Relaxed structures: Hf3NbAl2C2

Films of Hf3NbAl2C2 with (11-20) faces were cut to different thicknesses. Each has the bulk's composition, and bare surfaces. The in-plane lattice was held at the bulk's, and all atoms relaxed.

The (11-20) surface of Hf3NbAl2C2 (P3m1), 4.8 Å film, relaxed in r2SCAN:
24
Lattice="14.2947 0 0 0 5.5637 0 0 0 16.1949" pbc="T T F"
Hf 7.121 0.838 6.526
Hf 0.128 2.851 6.481
Hf 9.486 2.871 6.513
C 8.299 4.631 6.574
C 1.263 4.674 6.598
Nb 2.382 0.829 6.67
Al 11.927 1.236 6.71
Al 4.668 2.461 6.739
Hf 14.191 0.018 8.097
C 8.323 1.846 8.097
C 1.181 1.908 8.097
Hf 6.995 3.708 8.097
Al 11.944 3.663 8.097
Nb 2.469 3.755 8.097
Al 4.708 5.543 8.097
Hf 9.615 5.541 8.097
Nb 2.382 0.829 9.524
Al 11.927 1.236 9.485
Al 4.668 2.461 9.456
C 8.299 4.631 9.621
C 1.263 4.674 9.597
Hf 7.121 0.838 9.669
Hf 0.128 2.851 9.714
Hf 9.486 2.871 9.682

The (11-20) surface of Hf3NbAl2C2 (P3m1), 4.8 Å film, relaxed in PBEsol:
24
Lattice="14.2346 0 0 0 5.5294 0 0 0 16.1949" pbc="T T F"
Hf 0.11 2.834 6.502
Hf 9.461 2.846 6.543
Hf 7.078 0.842 6.555
C 1.258 4.644 6.601
C 8.264 4.602 6.576
Nb 2.386 0.822 6.692
Al 11.879 1.191 6.713
Al 4.641 2.49 6.736
Hf 14.146 0.019 8.097
C 8.285 1.836 8.097
C 1.186 1.891 8.097
Nb 2.446 3.718 8.097
Hf 6.975 3.687 8.097
Al 11.902 3.667 8.097
Al 4.681 5.485 8.097
Hf 9.565 5.509 8.097
Nb 2.386 0.822 9.503
Al 11.879 1.191 9.482
Al 4.641 2.49 9.459
Hf 7.078 0.842 9.64
C 1.258 4.644 9.594
C 8.264 4.602 9.618
Hf 0.11 2.834 9.693
Hf 9.461 2.846 9.652

The (11-20) surface of Hf3NbAl2C2 (P3m1), 6.4 Å film, relaxed in r2SCAN:
32
Lattice="14.2947 0 0 0 5.5637 0 0 0 17.7923" pbc="T T F"
Hf 7.1 0.803 6.493
Hf 0.117 2.848 6.458
Hf 9.503 2.89 6.49
Nb 2.371 0.805 6.6
C 8.314 4.641 6.553
C 1.28 4.65 6.612
Al 11.934 1.307 7.027
Al 4.668 2.407 7.083
Al 11.936 3.825 7.932
Al 4.681 5.438 7.92
C 8.308 1.853 7.998
Hf 14.238 0.006 8.133
C 1.231 1.877 8.054
Hf 7.026 3.728 8.115
Hf 9.59 5.551 8.113
Nb 2.449 3.736 8.152
Nb 2.449 0.954 9.64
Hf 7.026 0.946 9.677
Hf 9.59 2.77 9.68
Hf 14.238 2.788 9.66
C 1.231 4.659 9.739
C 8.308 4.634 9.795
Al 11.936 1.044 9.86
Al 4.681 2.656 9.872
Al 4.668 5.188 10.709
Al 11.934 4.089 10.765
C 1.28 1.868 11.18
C 8.314 1.859 11.239
Nb 2.371 3.587 11.193
Hf 0.117 0.066 11.334
Hf 9.503 0.108 11.302
Hf 7.1 3.585 11.3

The (11-20) surface of Hf3NbAl2C2 (P3m1), 6.4 Å film, relaxed in PBEsol:
32
Lattice="14.2346 0 0 0 5.5294 0 0 0 17.7923" pbc="T T F"
Hf 7.07 0.811 6.515
Hf 0.114 2.826 6.476
Hf 9.461 2.859 6.509
Nb 2.371 0.799 6.63
C 1.273 4.621 6.618
C 8.28 4.613 6.559
Al 11.884 1.279 7.028
Al 4.645 2.421 7.064
Al 11.884 3.803 7.928
Al 4.663 5.406 7.928
C 8.271 1.841 8.014
Hf 14.184 0.007 8.14
C 1.228 1.866 8.061
Hf 7.003 3.706 8.12
Hf 9.544 5.516 8.12
Nb 2.429 3.705 8.16
Nb 2.429 0.94 9.632
Hf 7.003 0.941 9.672
Hf 9.544 2.751 9.672
Hf 14.184 2.771 9.652
C 1.228 4.631 9.731
C 8.271 4.605 9.778
Al 11.884 1.038 9.864
Al 4.663 2.641 9.864
Al 4.645 5.186 10.728
Al 11.884 4.044 10.764
C 8.28 1.848 11.233
C 1.273 1.856 11.174
Nb 2.371 3.564 11.162
Hf 0.114 0.062 11.317
Hf 9.461 0.095 11.284
Hf 7.07 3.576 11.277

The (11-20) surface of Hf3NbAl2C2 (P3m1), 8.0 Å film, relaxed in r2SCAN:
40
Lattice="14.2947 0 0 0 5.5637 0 0 0 19.3897" pbc="T T F"
Hf 9.476 2.892 6.425
Hf 7.066 0.82 6.502
Hf 0.137 2.828 6.455
C 8.294 4.651 6.526
C 1.324 4.636 6.584
Nb 2.418 0.813 6.651
Al 4.69 2.422 7.03
Al 11.926 1.331 7.054
Al 11.926 3.901 7.777
Hf 14.26 0.013 8.042
C 8.331 1.86 8.003
C 1.21 1.881 8.094
Nb 2.438 3.716 8.117
Hf 7.053 3.711 8.085
Al 4.669 5.465 8.136
Hf 9.563 5.56 8.055
Al 11.923 0.533 9.695
Nb 2.426 0.951 9.695
Hf 7.035 0.954 9.695
Hf 9.656 2.762 9.695
Hf 14.175 2.768 9.695
Al 4.7 2.903 9.695
C 1.191 4.631 9.695
C 8.341 4.627 9.695
Hf 14.26 0.013 11.348
C 1.21 1.881 11.296
Nb 2.438 3.716 11.273
Hf 7.053 3.711 11.305
Al 4.669 5.465 11.254
Hf 9.563 5.56 11.334
C 8.331 1.86 11.387
Al 11.926 3.901 11.613
Al 11.926 1.331 12.336
Al 4.69 2.422 12.36
Nb 2.418 0.813 12.739
C 1.324 4.636 12.805
Hf 7.066 0.82 12.887
Hf 0.137 2.828 12.935
C 8.294 4.651 12.864
Hf 9.476 2.892 12.965

The (11-20) surface of Hf3NbAl2C2 (P3m1), 8.0 Å film, relaxed in PBEsol:
40
Lattice="14.2346 0 0 0 5.5294 0 0 0 19.3897" pbc="T T F"
Hf 7.028 0.827 6.546
Hf 0.134 2.812 6.481
Hf 9.45 2.864 6.471
C 8.256 4.618 6.54
C 1.319 4.61 6.599
Nb 2.415 0.812 6.683
Al 11.876 1.289 7.026
Al 4.662 2.456 6.992
Al 11.881 3.854 7.821
C 8.293 1.847 8.024
Hf 14.202 0.011 8.054
C 1.21 1.868 8.103
Nb 2.424 3.689 8.131
Hf 7.021 3.691 8.088
Al 4.647 5.445 8.135
Hf 9.526 5.52 8.06
Al 11.871 0.582 9.695
Nb 2.401 0.935 9.695
Hf 7.02 0.941 9.695
Hf 9.596 2.745 9.695
Al 4.68 2.844 9.695
Hf 14.132 2.751 9.695
C 1.19 4.605 9.695
C 8.303 4.597 9.695
Hf 14.202 0.011 11.335
C 1.21 1.868 11.287
Nb 2.424 3.689 11.258
Hf 7.021 3.691 11.302
Al 4.647 5.445 11.254
Hf 9.526 5.52 11.33
C 8.293 1.847 11.366
Al 11.881 3.854 11.569
Al 11.876 1.289 12.364
Al 4.662 2.456 12.398
Nb 2.415 0.812 12.707
Hf 7.028 0.827 12.844
C 1.319 4.61 12.79
C 8.256 4.618 12.849
Hf 0.134 2.812 12.908
Hf 9.45 2.864 12.918
